Relaxed structures from a DFT study of the etch step *MoBr3 + *Br → MoBr4(g) (the Mo is an adatom, and takes Br from the terrace) on Mo(110) with 0.9 Br per nm² on its terrace

They can include metastable forms and reference structures, such as a clean host or a free molecule. Learned potentials proposed many of the starting structures, and made any amorphous part.

A slab (4 Br and 65 Mo atoms), relaxed in r2SCAN+rVV10 with the first 32 atoms held:
69
Lattice="10.8912 0 0 -3.6304 10.2683 0 0 0 22.5" pbc="T T F"
Mo 0.908 1.284 6
Mo 3.63 1.284 6
Mo 6.353 1.284 6
Mo 9.076 1.284 6
Mo 0 3.851 6
Mo 2.723 3.851 6
Mo 5.446 3.851 6
Mo 8.168 3.851 6
Mo -0.908 6.418 6
Mo 1.815 6.418 6
Mo 4.538 6.418 6
Mo 7.261 6.418 6
Mo -1.815 8.985 6
Mo 0.908 8.985 6
Mo 3.63 8.985 6
Mo 6.353 8.985 6
Mo 0 0 8.223
Mo 2.723 0 8.223
Mo 5.446 0 8.223
Mo 8.168 0 8.223
Mo -0.908 2.567 8.223
Mo 1.815 2.567 8.223
Mo 4.538 2.567 8.223
Mo 7.261 2.567 8.223
Mo -1.815 5.134 8.223
Mo 0.908 5.134 8.223
Mo 3.63 5.134 8.223
Mo 6.353 5.134 8.223
Mo -2.723 7.701 8.223
Mo 0 7.701 8.223
Mo 2.723 7.701 8.223
Mo 5.446 7.701 8.223
Mo 0.898 1.255 10.434
Mo 6.352 1.285 10.447
Mo 9.062 1.288 10.45
Mo 2.719 3.837 10.412
Mo 8.148 3.841 10.438
Mo 4.562 6.451 10.427
Mo 0.908 9.005 10.433
Mo 3.609 1.277 10.458
Mo 0.001 3.846 10.463
Mo 5.443 3.859 10.469
Mo -0.899 6.415 10.457
Mo 1.808 6.426 10.467
Mo 7.272 6.428 10.455
Mo -1.799 8.97 10.466
Mo 3.637 8.984 10.461
Mo 6.372 8.99 10.467
Mo 5.459 -0.001 12.575
Mo 8.136 0.018 12.577
Mo 10.877 0.003 12.551
Mo 7.302 2.523 12.644
Mo 1.782 2.578 12.648
Mo 9.943 2.574 12.565
Mo -1.797 5.145 12.603
Mo 6.415 5.102 12.61
Mo 3.632 5.193 12.57
Mo 5.457 7.649 12.619
Mo 0.008 7.706 12.63
Mo 8.109 7.715 12.594
Mo 2.661 7.766 12.621
Mo -0.86 10.249 12.647
Mo 4.57 2.58 12.656
Mo 0.945 5.068 12.684
Mo 3.039 3.765 14.416
Br -0.456 6.11 14.73
Br 3.904 6.792 14.768
Br 6.081 3.462 14.86
Br 2.18 1.241 15.007

A slab (4 Br and 65 Mo atoms), relaxed in r2SCAN+rVV10 with the first 32 atoms held:
69
Lattice="10.8912 0 0 -3.6304 10.2683 0 0 0 22.5" pbc="T T F"
Mo 0.908 1.284 6
Mo 3.63 1.284 6
Mo 6.353 1.284 6
Mo 9.076 1.284 6
Mo 0 3.851 6
Mo 2.723 3.851 6
Mo 5.446 3.851 6
Mo 8.168 3.851 6
Mo -0.908 6.418 6
Mo 1.815 6.418 6
Mo 4.538 6.418 6
Mo 7.261 6.418 6
Mo -1.815 8.985 6
Mo 0.908 8.985 6
Mo 3.63 8.985 6
Mo 6.353 8.985 6
Mo 0 0 8.223
Mo 2.723 0 8.223
Mo 5.446 0 8.223
Mo 8.168 0 8.223
Mo -0.908 2.567 8.223
Mo 1.815 2.567 8.223
Mo 4.538 2.567 8.223
Mo 7.261 2.567 8.223
Mo -1.815 5.134 8.223
Mo 0.908 5.134 8.223
Mo 3.63 5.134 8.223
Mo 6.353 5.134 8.223
Mo -2.723 7.701 8.223
Mo 0 7.701 8.223
Mo 2.723 7.701 8.223
Mo 5.446 7.701 8.223
Mo 0.887 1.256 10.43
Mo 3.635 1.285 10.435
Mo 9.078 1.284 10.414
Mo 2.723 3.851 10.431
Mo 1.812 6.418 10.435
Mo 4.558 6.446 10.43
Mo 7.258 6.418 10.413
Mo 6.349 1.288 10.467
Mo -0.007 3.841 10.459
Mo 5.454 3.861 10.459
Mo 8.168 3.851 10.469
Mo -0.903 6.414 10.467
Mo -1.817 8.983 10.454
Mo 0.908 8.984 10.459
Mo 3.633 8.987 10.455
Mo 6.353 8.984 10.478
Mo 5.38 0.028 12.599
Mo 8.134 0.016 12.605
Mo 10.843 0.09 12.594
Mo 7.335 2.482 12.593
Mo -0.874 2.566 12.638
Mo 1.849 2.558 12.582
Mo 3.598 5.141 12.583
Mo 6.322 5.137 12.636
Mo 9.002 5.22 12.594
Mo 5.493 7.612 12.593
Mo -2.689 7.685 12.605
Mo 0.067 7.674 12.599
Mo 2.679 7.737 12.617
Mo -0.865 10.23 12.616
Mo 4.548 2.584 12.726
Mo 0.898 5.116 12.725
Mo 2.731 3.844 14.367
Br 4.204 8.613 14.701
Br -2.388 9.356 14.701
Br 6.199 3.434 14.775
Br -0.754 4.274 14.773

A slab (4 Br and 65 Mo atoms), relaxed in r2SCAN+rVV10 with the first 32 atoms held:
69
Lattice="10.8912 0 0 -3.6304 10.2683 0 0 0 22.5" pbc="T T F"
Mo 0.908 1.284 6
Mo 3.63 1.284 6
Mo 6.353 1.284 6
Mo 9.076 1.284 6
Mo 0 3.851 6
Mo 2.723 3.851 6
Mo 5.446 3.851 6
Mo 8.168 3.851 6
Mo -0.908 6.418 6
Mo 1.815 6.418 6
Mo 4.538 6.418 6
Mo 7.261 6.418 6
Mo -1.815 8.985 6
Mo 0.908 8.985 6
Mo 3.63 8.985 6
Mo 6.353 8.985 6
Mo 0 0 8.223
Mo 2.723 0 8.223
Mo 5.446 0 8.223
Mo 8.168 0 8.223
Mo -0.908 2.567 8.223
Mo 1.815 2.567 8.223
Mo 4.538 2.567 8.223
Mo 7.261 2.567 8.223
Mo -1.815 5.134 8.223
Mo 0.908 5.134 8.223
Mo 3.63 5.134 8.223
Mo 6.353 5.134 8.223
Mo -2.723 7.701 8.223
Mo 0 7.701 8.223
Mo 2.723 7.701 8.223
Mo 5.446 7.701 8.223
Mo 3.644 1.267 10.447
Mo 2.721 3.826 10.446
Mo -0.006 3.871 10.436
Mo 8.17 3.854 10.448
Mo 1.812 6.392 10.448
Mo -1.805 8.99 10.435
Mo 3.636 8.978 10.446
Mo 6.385 9.003 10.435
Mo 0.9 1.298 10.477
Mo 6.346 1.281 10.455
Mo 9.072 1.285 10.468
Mo 5.439 3.852 10.463
Mo -0.92 6.434 10.459
Mo 4.514 6.418 10.45
Mo 7.262 6.433 10.454
Mo 0.915 8.983 10.459
Mo 8.159 0.052 12.583
Mo 4.563 2.542 12.626
Mo 1.819 2.585 12.553
Mo 7.25 2.593 12.572
Mo 9.96 2.608 12.628
Mo 0.89 5.134 12.589
Mo 6.345 5.09 12.593
Mo 9.067 5.102 12.576
Mo -0.062 7.711 12.563
Mo 5.476 7.726 12.623
Mo -3.546 10.248 12.577
Mo -0.896 10.266 12.579
Mo 5.429 0.012 12.654
Mo 3.552 5.152 12.677
Mo 2.711 7.681 12.672
Mo 8.164 7.682 12.687
Mo 4.189 6.793 14.51
Br 9.671 0.951 14.698
Br 4.923 4.254 14.89
Br 6.812 7.616 15.055
Br 2.676 8.952 15.064

A molecule (4 Br and 1 Mo atoms, net moment 2 μB), relaxed in r2SCAN+rVV10:
5
pbc="F F F"
Mo 0 0 0
Br -0.158 -1.624 -1.728
Br -2.087 0.17 1.123
Br 1.681 -0.653 1.549
Br 0.564 2.107 -0.944

A slab (4 Br and 65 Mo atoms), relaxed in r2SCAN+rVV10 with the first 32 atoms held:
69
Lattice="10.8912 0 0 -3.6304 10.2683 0 0 0 22.5" pbc="T T F"
Mo 0.908 1.284 6
Mo 3.63 1.284 6
Mo 6.353 1.284 6
Mo 9.076 1.284 6
Mo 0 3.851 6
Mo 2.723 3.851 6
Mo 5.446 3.851 6
Mo 8.168 3.851 6
Mo -0.908 6.418 6
Mo 1.815 6.418 6
Mo 4.538 6.418 6
Mo 7.261 6.418 6
Mo -1.815 8.985 6
Mo 0.908 8.985 6
Mo 3.63 8.985 6
Mo 6.353 8.985 6
Mo 0 0 8.223
Mo 2.723 0 8.223
Mo 5.446 0 8.223
Mo 8.168 0 8.223
Mo -0.908 2.567 8.223
Mo 1.815 2.567 8.223
Mo 4.538 2.567 8.223
Mo 7.261 2.567 8.223
Mo -1.815 5.134 8.223
Mo 0.908 5.134 8.223
Mo 3.63 5.134 8.223
Mo 6.353 5.134 8.223
Mo -2.723 7.701 8.223
Mo 0 7.701 8.223
Mo 2.723 7.701 8.223
Mo 5.446 7.701 8.223
Mo 3.616 1.27 10.448
Mo 5.447 3.837 10.446
Mo 8.17 3.872 10.445
Mo -0.901 6.431 10.437
Mo 1.821 6.414 10.447
Mo 7.269 6.444 10.44
Mo 0.896 8.974 10.443
Mo 0.891 1.289 10.46
Mo 6.338 1.27 10.45
Mo 9.088 1.271 10.455
Mo -0.004 3.849 10.463
Mo 2.73 3.845 10.464
Mo 4.548 6.422 10.458
Mo -1.819 8.989 10.47
Mo 3.635 8.982 10.477
Mo 6.342 9 10.459
Mo 2.733 0 12.572
Mo 5.41 0.004 12.618
Mo 10.865 0.018 12.6
Mo 7.262 2.544 12.562
Mo -0.87 2.561 12.645
Mo 1.804 2.577 12.608
Mo -1.798 5.147 12.615
Mo 3.567 5.126 12.605
Mo 0.893 5.163 12.56
Mo 6.382 5.169 12.61
Mo -2.709 7.71 12.554
Mo 0.002 7.701 12.582
Mo 2.723 7.664 12.572
Mo 4.561 2.549 12.654
Mo 5.406 7.705 12.675
Mo 4.575 10.222 12.652
Mo 6.124 3.623 14.562
Br 6.739 0.838 14.842
Br 8.836 3.715 14.907
Br 3.491 3.534 14.95
Br 5.966 6.329 15.04

A slab (4 Br and 65 Mo atoms), relaxed in r2SCAN+rVV10 with the first 32 atoms held:
69
Lattice="10.8912 0 0 -3.6304 10.2683 0 0 0 22.5" pbc="T T F"
Mo 0.908 1.284 6
Mo 3.63 1.284 6
Mo 6.353 1.284 6
Mo 9.076 1.284 6
Mo 0 3.851 6
Mo 2.723 3.851 6
Mo 5.446 3.851 6
Mo 8.168 3.851 6
Mo -0.908 6.418 6
Mo 1.815 6.418 6
Mo 4.538 6.418 6
Mo 7.261 6.418 6
Mo -1.815 8.985 6
Mo 0.908 8.985 6
Mo 3.63 8.985 6
Mo 6.353 8.985 6
Mo 0 0 8.223
Mo 2.723 0 8.223
Mo 5.446 0 8.223
Mo 8.168 0 8.223
Mo -0.908 2.567 8.223
Mo 1.815 2.567 8.223
Mo 4.538 2.567 8.223
Mo 7.261 2.567 8.223
Mo -1.815 5.134 8.223
Mo 0.908 5.134 8.223
Mo 3.63 5.134 8.223
Mo 6.353 5.134 8.223
Mo -2.723 7.701 8.223
Mo 0 7.701 8.223
Mo 2.723 7.701 8.223
Mo 5.446 7.701 8.223
Mo 6.331 1.272 10.447
Mo 9.079 1.281 10.446
Mo 5.43 3.842 10.425
Mo 7.29 6.46 10.415
Mo 0.896 1.298 10.459
Mo 3.624 1.263 10.453
Mo 2.736 3.838 10.462
Mo -0.007 3.852 10.466
Mo 8.16 3.858 10.461
Mo -0.901 6.428 10.452
Mo 1.828 6.406 10.458
Mo 4.54 6.421 10.457
Mo -1.799 8.998 10.467
Mo 0.911 8.97 10.453
Mo 3.62 8.985 10.46
Mo 6.358 8.985 10.46
Mo 10.86 0.016 12.587
Mo 9.985 2.523 12.644
Mo 1.802 2.564 12.583
Mo 7.243 2.55 12.592
Mo -1.773 5.105 12.604
Mo 0.914 5.129 12.576
Mo 6.356 5.201 12.557
Mo -2.71 7.663 12.607
Mo -0.004 7.684 12.589
Mo 2.729 7.696 12.583
Mo 5.399 7.755 12.63
Mo -0.924 10.261 12.552
Mo 4.553 10.263 12.57
Mo 4.516 2.561 12.656
Mo 3.599 5.113 12.701
Mo 1.854 10.267 12.652
Mo 5.939 3.949 14.561
Br 6.632 6.772 14.796
Br 8.611 3.488 14.879
Br 5.113 1.391 15.002
Br 3.625 4.814 15.347

A slab (4 Br and 65 Mo atoms), relaxed in r2SCAN+rVV10 with the first 32 atoms held:
69
Lattice="10.8912 0 0 -3.6304 10.2683 0 0 0 22.5" pbc="T T F"
Mo 0.908 1.284 6
Mo 3.63 1.284 6
Mo 6.353 1.284 6
Mo 9.076 1.284 6
Mo 0 3.851 6
Mo 2.723 3.851 6
Mo 5.446 3.851 6
Mo 8.168 3.851 6
Mo -0.908 6.418 6
Mo 1.815 6.418 6
Mo 4.538 6.418 6
Mo 7.261 6.418 6
Mo -1.815 8.985 6
Mo 0.908 8.985 6
Mo 3.63 8.985 6
Mo 6.353 8.985 6
Mo 0 0 8.223
Mo 2.723 0 8.223
Mo 5.446 0 8.223
Mo 8.168 0 8.223
Mo -0.908 2.567 8.223
Mo 1.815 2.567 8.223
Mo 4.538 2.567 8.223
Mo 7.261 2.567 8.223
Mo -1.815 5.134 8.223
Mo 0.908 5.134 8.223
Mo 3.63 5.134 8.223
Mo 6.353 5.134 8.223
Mo -2.723 7.701 8.223
Mo 0 7.701 8.223
Mo 2.723 7.701 8.223
Mo 5.446 7.701 8.223
Mo -0.014 3.849 10.441
Mo 2.712 3.842 10.445
Mo -0.894 6.419 10.441
Mo 7.272 6.426 10.445
Mo 0.905 1.279 10.463
Mo 3.635 1.276 10.45
Mo 6.342 1.284 10.462
Mo 9.07 1.281 10.451
Mo 5.429 3.846 10.459
Mo 8.176 3.845 10.45
Mo 1.807 6.423 10.451
Mo 4.554 6.422 10.459
Mo -1.812 8.989 10.462
Mo 0.914 8.987 10.45
Mo 3.642 8.984 10.462
Mo 6.35 8.993 10.45
Mo -0.005 0.015 12.577
Mo 8.172 0.005 12.591
Mo -0.867 2.538 12.588
Mo 7.337 2.532 12.603
Mo 1.819 2.566 12.56
Mo -1.767 5.115 12.618
Mo 3.623 5.135 12.605
Mo 6.361 5.132 12.605
Mo 0.861 5.154 12.619
Mo -0.039 7.731 12.587
Mo 2.647 7.737 12.603
Mo 8.165 7.703 12.561
Mo -0.901 10.252 12.577
Mo 1.813 10.264 12.591
Mo 4.523 2.534 12.695
Mo 5.462 7.734 12.695
Mo 4.992 5.137 14.633
Br 7.618 4.27 14.817
Br 2.367 6.002 14.817
Br 4.322 2.741 15.326
Br 5.666 7.531 15.325
